Relaxed structures: SrPd3Si

In SrPd3Si, one Pd atom in 18 (12-fold site) was replaced by Ag or Pt. All runs used one cell of 30 atoms, in which the atoms and the lattice relaxed.

SrPd3Si (C2/m), relaxed in r2SCAN:
{"group": "C2/m", "cell": {"a": 8.469, "b": 8.481, "c": 5.269, "beta": 90.06}, "sites": [["Pd", "2c", 0, 0, 0.5], ["Pd", "2d", 0, 0.5, 0.5], ["Pd", "4f", 0.25, 0.25, 0.5], ["Pd", "4i", 0.25, 0, 0.158], ["Si", "4i", 0.2499, 0.5, 0.28], ["Sr", "4g", 0, 0.25, 0]]}

SrPd3Si (C2/m), relaxed in PBEsol:
{"group": "C2/m", "cell": {"a": 8.363, "b": 8.376, "c": 5.262, "beta": 90.05}, "sites": [["Pd", "2c", 0, 0, 0.5], ["Pd", "2d", 0, 0.5, 0.5], ["Pd", "4f", 0.25, 0.25, 0.5], ["Pd", "4i", 0.25, 0, 0.1604], ["Si", "4i", 0.2499, 0.5, 0.276], ["Sr", "4g", 0, 0.25, 0]]}

Ag substituting for Pd (12-fold site) in SrPd3Si (C2/m), 1 in 18, relaxed in r2SCAN:
{"group": "C2/m", "cell": {"a": 13.613, "b": 8.447, "c": 10.012, "beta": 96.94}, "sites": [["Ag", "2c", 0, 0, 0.5], ["Pd", "2d", 0, 0.5, 0.5], ["Pd", "4e", 0.25, 0.25, 0], ["Pd", "4i", 0.0293, 0, 0.7815], ["Pd", "4i", 0.1349, 0.5, 0.8861], ["Pd", "4i", 0.1664, 0.5, 0.1661], ["Pd", "4i", 0.1675, 0, 0.163], ["Pd", "4i", 0.1967, 0.5, 0.4465], ["Pd", "8j", 0.0854, 0.2494, 0.3311], ["Si", "4i", 0.0101, 0.5, 0.2605], ["Si", "4i", 0.1619, 0, 0.4014], ["Si", "4i", 0.1766, 0, 0.9239], ["Sr", "4g", 0, 0.2503, 0], ["Sr", "8j", 0.1674, 0.2508, 0.6681]]}

Ag substituting for Pd (12-fold site) in SrPd3Si (C2/m), 1 in 18, relaxed in PBEsol:
{"group": "C2/m", "cell": {"a": 13.535, "b": 8.34, "c": 9.917, "beta": 96.27}, "sites": [["Ag", "2c", 0, 0, 0.5], ["Pd", "2d", 0, 0.5, 0.5], ["Pd", "4e", 0.25, 0.25, 0], ["Pd", "4i", 0.0288, 0, 0.7811], ["Pd", "4i", 0.1358, 0.5, 0.8868], ["Pd", "4i", 0.1662, 0.5, 0.1662], ["Pd", "4i", 0.1673, 0, 0.1634], ["Pd", "4i", 0.1959, 0.5, 0.4459], ["Pd", "8j", 0.085, 0.2493, 0.3316], ["Si", "4i", 0.0087, 0.5, 0.2592], ["Si", "4i", 0.163, 0, 0.4031], ["Si", "4i", 0.1755, 0, 0.923], ["Sr", "4g", 0, 0.2504, 0], ["Sr", "8j", 0.1674, 0.2506, 0.6681]]}

Ag substituting for Pd (12-fold site) in SrPd3Si (C2/m), 1 in 18, relaxed in HSE06:
{"group": "C2/m", "cell": {"a": 13.603, "b": 8.49, "c": 10.049, "beta": 97.52}, "sites": [["Ag", "2c", 0, 0, 0.5], ["Pd", "2d", 0, 0.5, 0.5], ["Pd", "4e", 0.25, 0.25, 0], ["Pd", "4i", 0.0318, 0, 0.7834], ["Pd", "4i", 0.1321, 0.5, 0.8837], ["Pd", "4i", 0.1662, 0.5, 0.1663], ["Pd", "4i", 0.1674, 0, 0.1621], ["Pd", "4i", 0.1995, 0.5, 0.449], ["Pd", "8j", 0.0854, 0.2496, 0.331], ["Si", "4i", 0.0131, 0.5, 0.2638], ["Si", "4i", 0.1593, 0, 0.397], ["Si", "4i", 0.1797, 0, 0.9265], ["Sr", "4g", 0, 0.2502, 0], ["Sr", "8j", 0.1678, 0.2513, 0.6686]]}

Ag substituting for Pd (12-fold site) in SrPd3Si (C2/m), 1 in 18, relaxed in HSE03:
{"group": "C2/m", "cell": {"a": 13.612, "b": 8.496, "c": 10.054, "beta": 97.53}, "sites": [["Ag", "2c", 0, 0, 0.5], ["Pd", "2d", 0, 0.5, 0.5], ["Pd", "4e", 0.25, 0.25, 0], ["Pd", "4i", 0.0316, 0, 0.7833], ["Pd", "4i", 0.1323, 0.5, 0.8838], ["Pd", "4i", 0.1662, 0.5, 0.1661], ["Pd", "4i", 0.1674, 0, 0.1622], ["Pd", "4i", 0.1992, 0.5, 0.4487], ["Pd", "8j", 0.0854, 0.2495, 0.3309], ["Si", "4i", 0.013, 0.5, 0.2636], ["Si", "4i", 0.1596, 0, 0.3974], ["Si", "4i", 0.1795, 0, 0.9262], ["Sr", "4g", 0, 0.2502, 0], ["Sr", "8j", 0.1678, 0.2513, 0.6685]]}

Pt substituting for Pd (12-fold site) in SrPd3Si (C2/m), 1 in 18, relaxed in r2SCAN:
{"group": "C2/m", "cell": {"a": 13.509, "b": 8.479, "c": 9.969, "beta": 96.72}, "sites": [["Pd", "2d", 0, 0.5, 0.5], ["Pd", "4e", 0.25, 0.25, 0], ["Pd", "4i", 0.0323, 0, 0.781], ["Pd", "4i", 0.1363, 0.5, 0.8858], ["Pd", "4i", 0.1664, 0, 0.1686], ["Pd", "4i", 0.1671, 0.5, 0.167], ["Pd", "4i", 0.1965, 0.5, 0.4472], ["Pd", "8j", 0.0813, 0.2501, 0.335], ["Pt", "2c", 0, 0, 0.5], ["Si", "4i", 0.0099, 0.5, 0.2596], ["Si", "4i", 0.1565, 0, 0.4093], ["Si", "4i", 0.1766, 0, 0.9287], ["Sr", "4g", 0, 0.2499, 0], ["Sr", "8j", 0.1669, 0.2495, 0.6662]]}

Pt substituting for Pd (12-fold site) in SrPd3Si (C2/m), 1 in 18, relaxed in PBEsol:
{"group": "C2/m", "cell": {"a": 13.443, "b": 8.371, "c": 9.876, "beta": 96.11}, "sites": [["Pd", "2d", 0, 0.5, 0.5], ["Pd", "4e", 0.25, 0.25, 0], ["Pd", "4i", 0.0314, 0, 0.7801], ["Pd", "4i", 0.137, 0.5, 0.8864], ["Pd", "4i", 0.1663, 0, 0.1683], ["Pd", "4i", 0.1669, 0.5, 0.1667], ["Pd", "4i", 0.1956, 0.5, 0.446], ["Pd", "8j", 0.0815, 0.2497, 0.3347], ["Pt", "2c", 0, 0, 0.5], ["Si", "4i", 0.0087, 0.5, 0.2584], ["Si", "4i", 0.1584, 0, 0.4104], ["Si", "4i", 0.1753, 0, 0.927], ["Sr", "4g", 0, 0.25, 0], ["Sr", "8j", 0.1669, 0.2496, 0.6662]]}

Pt substituting for Pd (12-fold site) in SrPd3Si (C2/m), 1 in 18, relaxed in HSE06:
{"group": "C2/m", "cell": {"a": 13.501, "b": 8.523, "c": 9.988, "beta": 97.3}, "sites": [["Pd", "2d", 0, 0.5, 0.5], ["Pd", "4e", 0.25, 0.25, 0], ["Pd", "4i", 0.0354, 0, 0.7833], ["Pd", "4i", 0.1336, 0.5, 0.8831], ["Pd", "4i", 0.1664, 0, 0.1691], ["Pd", "4i", 0.1673, 0.5, 0.1672], ["Pd", "4i", 0.1987, 0.5, 0.4496], ["Pd", "8j", 0.0808, 0.2498, 0.3354], ["Pt", "2c", 0, 0, 0.5], ["Si", "4i", 0.0134, 0.5, 0.2628], ["Si", "4i", 0.1535, 0, 0.4068], ["Si", "4i", 0.1798, 0, 0.9324], ["Sr", "4g", 0, 0.2498, 0], ["Sr", "8j", 0.167, 0.2495, 0.666]]}

Pt substituting for Pd (12-fold site) in SrPd3Si (C2/m), 1 in 18, relaxed in HSE03:
{"group": "C2/m", "cell": {"a": 13.509, "b": 8.529, "c": 9.995, "beta": 97.29}, "sites": [["Pd", "2d", 0, 0.5, 0.5], ["Pd", "4e", 0.25, 0.25, 0], ["Pd", "4i", 0.0352, 0, 0.7831], ["Pd", "4i", 0.1338, 0.5, 0.8833], ["Pd", "4i", 0.1664, 0, 0.169], ["Pd", "4i", 0.1673, 0.5, 0.1671], ["Pd", "4i", 0.1985, 0.5, 0.4495], ["Pd", "8j", 0.0808, 0.2499, 0.3354], ["Pt", "2c", 0, 0, 0.5], ["Si", "4i", 0.0131, 0.5, 0.2626], ["Si", "4i", 0.1536, 0, 0.4069], ["Si", "4i", 0.1796, 0, 0.9321], ["Sr", "4g", 0, 0.2498, 0], ["Sr", "8j", 0.167, 0.2495, 0.6661]]}
